Relaxed surfaces of NiGaF7 (Pmma)

Miller indices refer to the conventional cell with roughly a = 6.9 Å, b = 5.1 Å, c = 6.0 Å. A slab's termination, or an adsorbate's site, needn't be the most stable one. Unless it was free, the lattice is the bulk crystal's, which may come from another functional.

A (001) slab (28 F, 4 Ga and 4 Ni atoms), relaxed in r2SCAN+rVV10:
36
Lattice="5.1343 0 0 0 6.9281 0 0 0 26.1184" pbc="T T F"
F 0 1.732 6.996
F 1.279 0.469 8.729
F 3.855 0.469 8.729
Ni 0 1.732 8.727
F 1.279 2.995 8.729
F 3.855 2.995 8.729
F 2.567 5.196 9.385
F 0 5.196 9.665
Ga 2.567 0.004 10.074
Ga 2.567 3.46 10.074
F 0 1.732 10.474
F 2.567 1.732 10.777
F 1.281 3.936 11.419
F 3.853 3.936 11.419
Ni 0 5.196 11.413
F 1.281 6.456 11.419
F 3.853 6.456 11.419
F 0 1.732 12.971
F 0 5.196 13.147
F 1.281 0.472 14.699
F 3.853 0.472 14.699
Ni 0 1.732 14.705
F 1.281 2.992 14.699
F 3.853 2.992 14.699
F 2.567 5.196 15.341
F 0 5.196 15.645
Ga 2.567 3.468 16.044
Ga 2.567 6.924 16.044
F 0 1.732 16.454
F 2.567 1.732 16.733
F 1.279 3.933 17.389
F 3.855 3.933 17.389
Ni 0 5.196 17.392
F 1.279 6.459 17.389
F 3.855 6.459 17.389
F 0 5.196 19.122

A (001) slab (42 F, 6 Ga and 6 Ni atoms), relaxed in r2SCAN+rVV10 with the first 20 atoms held:
54
Lattice="5.1343 0 0 0 6.9281 0 0 0 32.0857" pbc="T T F"
F 0 1.732 12.957
F 0 5.196 13.161
F 1.282 0.472 14.694
F 3.852 0.472 14.694
Ni 0 1.732 14.693
F 1.282 2.992 14.694
F 3.852 2.992 14.694
F 2.567 5.196 15.347
F 0 5.196 15.649
Ga 2.567 0 16.043
Ga 2.567 3.464 16.043
F 0 1.732 16.437
F 2.567 1.732 16.739
F 1.282 3.936 17.392
F 3.852 3.936 17.392
Ni 0 5.196 17.392
F 1.282 6.456 17.392
F 3.852 6.456 17.392
F 0 1.732 18.925
F 0 5.196 19.128
F 0 1.732 6.998
F 1.28 0.469 8.734
F 3.855 0.469 8.734
Ni 0 1.732 8.729
F 1.28 2.995 8.734
F 3.855 2.995 8.734
F 2.567 5.196 9.39
F 0 5.196 9.676
Ga 2.567 0.003 10.08
Ga 2.567 3.461 10.08
F 0 1.732 10.475
F 2.567 1.732 10.779
F 1.281 3.936 11.428
F 3.853 3.936 11.428
Ni 0 5.196 11.424
F 1.281 6.456 11.428
F 3.853 6.456 11.428
F 1.281 0.472 20.658
F 3.853 0.472 20.658
Ni 0 1.732 20.661
F 1.281 2.992 20.658
F 3.853 2.992 20.658
F 2.567 5.196 21.306
F 0 5.196 21.61
Ga 2.567 3.467 22.006
Ga 2.567 6.925 22.006
F 0 1.732 22.41
F 2.567 1.732 22.696
F 1.28 3.933 23.352
F 3.855 3.933 23.352
Ni 0 5.196 23.357
F 1.28 6.459 23.352
F 3.855 6.459 23.352
F 0 5.196 25.087
